Relaxed point defects in InSiTe3 (R-3)

Each is one defect in a periodic cell, named by the atoms that it adds and removes. Nearby atoms may have rearranged, and its site needn't be the most stable one. Unless it was free, the lattice is the bulk crystal's, which may come from another functional.

Te in place of one Si atom (In10Si9Te31, charge +2), loosely relaxed in r2SCAN+rVV10:
50
Lattice="0 -8.1708 -7.2175 10.6142 -6.1281 0 -3.5381 -10.2136 7.2175" pbc="T T T"
Te 0.106 -8.121 -5.699
Te 5.916 -14.267 -5.386
Te 2.379 -12.2 -5.384
Te 9.417 -16.636 -5.255
Te 8.737 -11.824 -5.271
Te 2.947 -8.12 -5.311
Te 6.209 -10.318 -5.2
Te 1.239 -14.274 -1.97
Te 1.121 -6.176 -1.965
Te 8.169 -18.366 -1.908
Te 4.708 -16.26 -1.891
Te 8.297 -14.289 -1.918
Te 4.672 -12.239 -1.911
Te 1.183 -10.168 -1.899
Te 4.784 -8.245 -1.891
Te 8.257 -10.146 -1.826
Si -0.038 -12.244 -1.177
Si 3.521 -6.185 -1.214
Si 3.566 -18.367 -1.142
Si 7.059 -12.244 -1.129
In 0.041 -16.253 -0.192
In 7.098 -16.259 -0.056
In 0.037 -4.182 -0.084
In 3.541 -14.251 -0.013
In 3.499 -10.234 -0.006
In -0.015 -8.193 0.01
In 6.979 -20.288 0.059
In 6.994 -8.255 0.115
Si -0.049 -12.264 1.138
Si 3.521 -6.155 1.101
Si 3.639 -18.346 1.174
Si 7.044 -12.251 1.187
Te -1.224 -14.394 1.836
Te 6.027 -18.226 1.905
Te 5.855 -14.346 1.893
Te 2.36 -12.307 1.88
Te -1.218 -10.178 1.916
Te 2.298 -8.205 1.876
Te -1.159 -6.152 1.926
Te 2.278 -16.392 1.958
Te 5.786 -10.215 1.969
Te 1.15 -14.303 5.194
Te 4.769 -16.526 5.334
Te 4.753 -12.262 5.263
Te 1.18 -10.246 5.297
Te -2.294 -12.284 5.356
Te -2.431 -8.095 5.423
Si 7.13 -16.363 6.132
In 3.49 -14.464 6.861
In 0.077 -12.329 7.135

Te in place of one Si atom (In10Si9Te31, charge -2), relaxed in r2SCAN+rVV10:
50
Lattice="0 -8.1708 -7.2175 10.6142 -6.1281 0 -3.5381 -10.2136 7.2175" pbc="T T T"
In 7.087 -12.229 -7.171
Te 2.331 -12.215 -5.381
Te 5.904 -14.303 -5.329
Te 5.903 -10.163 -5.313
Te 0.073 -8.333 -5.308
Te 2.905 -8.061 -5.34
Te 9.209 -11.827 -5.199
Te 4.762 -16.311 -1.973
Te 1.21 -14.313 -2.006
Te 8.231 -14.328 -1.991
Te 4.659 -12.253 -2.004
Te 1.129 -10.189 -2.004
Te 8.207 -10.168 -1.97
Te 4.809 -8.159 -1.966
Te 1.159 -6.139 -1.998
Te 8.176 -18.457 -1.897
Si 3.563 -18.387 -1.216
Si -0.025 -12.268 -1.211
Si 7.05 -12.243 -1.217
Si 3.55 -6.112 -1.217
In 0.094 -16.3 -0.105
In 7.086 -16.298 -0.075
In 3.576 -14.264 -0.117
In 3.478 -10.187 -0.127
In -0.012 -8.188 -0.06
In 6.972 -8.246 0.02
In -0.055 -4.202 -0.026
In 7.064 -20.361 0.122
Si 3.575 -18.334 1.097
Si -0.01 -12.259 1.102
Si 7.054 -12.253 1.097
Si 3.529 -6.114 1.095
Te 2.469 -16.2 1.831
Te 5.868 -14.328 1.821
Te 2.39 -12.241 1.806
Te 2.346 -8.181 1.849
Te 5.951 -18.224 1.902
Te -1.142 -14.342 1.885
Te 5.699 -10.281 1.877
Te -1.242 -10.209 1.868
Te 9.108 -8.677 1.894
Te -1.191 -6.262 1.905
Te 1.2 -10.225 5.19
Te 1.271 -14.274 5.289
Te 4.807 -12.281 5.31
Te 4.781 -16.373 5.547
Te -2.356 -12.248 5.512
Te -2.441 -8.226 5.542
Si 7.09 -16.399 6.504
In 0.093 -12.254 7.174

Te in place of one Si atom (In10Si9Te31, charge +1, atomic moments summing to 0.6 μB), relaxed in r2SCAN+rVV10:
50
Lattice="0 -8.1708 -7.2175 10.6142 -6.1281 0 -3.5381 -10.2136 7.2175" pbc="T T T"
Te 0.071 -8.139 -5.473
Te 5.923 -14.239 -5.38
Te 2.326 -12.225 -5.369
Te 9.263 -16.759 -5.283
Te 8.984 -11.894 -5.312
Te 6.038 -10.274 -5.317
Te 2.919 -8.106 -5.309
Te 1.242 -14.295 -1.979
Te 1.11 -6.168 -1.953
Te 8.183 -18.396 -1.905
Te 4.721 -16.276 -1.931
Te 8.294 -14.306 -1.939
Te 4.67 -12.248 -1.935
Te 1.165 -10.161 -1.924
Te 8.235 -10.149 -1.887
Te 4.785 -8.215 -1.91
Si 3.556 -18.374 -1.191
Si -0.019 -12.258 -1.193
Si 7.066 -12.247 -1.171
Si 3.515 -6.159 -1.212
In 0.075 -16.27 -0.131
In 7.081 -16.291 -0.06
In 0.001 -4.161 -0.066
In 7.03 -20.332 0.047
In 3.566 -14.269 -0.026
In 3.5 -10.237 -0.047
In -0.019 -8.204 0
In 6.992 -8.228 0.07
Si 3.592 -18.347 1.125
Si -0.025 -12.268 1.122
Si 7.056 -12.256 1.144
Si 3.525 -6.138 1.103
Te 5.986 -18.265 1.885
Te 2.375 -16.284 1.895
Te -1.195 -14.373 1.852
Te 5.884 -14.343 1.878
Te 2.379 -12.276 1.859
Te -1.231 -10.199 1.892
Te 5.773 -10.231 1.918
Te 2.337 -8.222 1.852
Te -1.155 -6.18 1.901
Te 1.142 -14.276 5.217
Te 4.77 -12.267 5.251
Te 1.162 -10.238 5.275
Te 4.781 -16.463 5.428
Te -2.31 -12.23 5.459
Te -2.407 -8.146 5.47
Si 7.112 -16.344 6.333
In 3.481 -14.367 6.964
In 0.103 -12.306 7.198

Te in place of one Si atom (In10Si9Te31, charge -1, atomic moments summing to 0.6 μB), relaxed in r2SCAN+rVV10:
50
Lattice="0 -8.1708 -7.2175 10.6142 -6.1281 0 -3.5381 -10.2136 7.2175" pbc="T T T"
Te 2.314 -12.222 -5.372
Te 5.912 -14.293 -5.329
Te 5.904 -10.195 -5.327
Te 0.056 -8.245 -5.298
Te 2.891 -8.079 -5.334
Te 9.205 -11.825 -5.234
Te 4.747 -16.316 -1.967
Te 1.218 -14.314 -2.002
Te 8.269 -14.323 -1.987
Te 4.669 -12.26 -1.994
Te 1.154 -10.185 -1.98
Te 1.149 -6.136 -1.969
Te 8.177 -18.437 -1.916
Te 8.217 -10.153 -1.944
Te 4.787 -8.181 -1.937
Si 3.554 -18.394 -1.213
Si -0.024 -12.27 -1.216
Si 7.063 -12.248 -1.222
Si 3.546 -6.117 -1.201
In 0.091 -16.292 -0.101
In 7.08 -16.303 -0.074
In 3.579 -14.272 -0.099
In 3.496 -10.221 -0.104
In -0.011 -8.202 -0.061
In 3.53 -22.446 0.011
In 6.98 -8.23 0.027
In -0.05 -4.183 -0.024
In 7.07 -20.347 0.077
Si 3.569 -18.343 1.101
Si -0.007 -12.265 1.098
Si 7.061 -12.264 1.091
Si 3.527 -6.121 1.111
Te 2.439 -16.221 1.839
Te 5.878 -14.334 1.831
Te 2.392 -12.253 1.816
Te 2.343 -8.21 1.832
Te 5.952 -18.244 1.895
Te -1.155 -14.342 1.875
Te 5.735 -10.272 1.869
Te -1.233 -10.208 1.853
Te 9.13 -8.655 1.896
Te -1.168 -6.259 1.874
Te 1.176 -10.221 5.218
Te 1.237 -14.267 5.283
Te 4.787 -12.288 5.292
Te 4.778 -16.368 5.542
Te -2.361 -12.233 5.511
Te -2.419 -8.211 5.525
Si 7.093 -16.371 6.495
In 0.08 -12.262 7.179
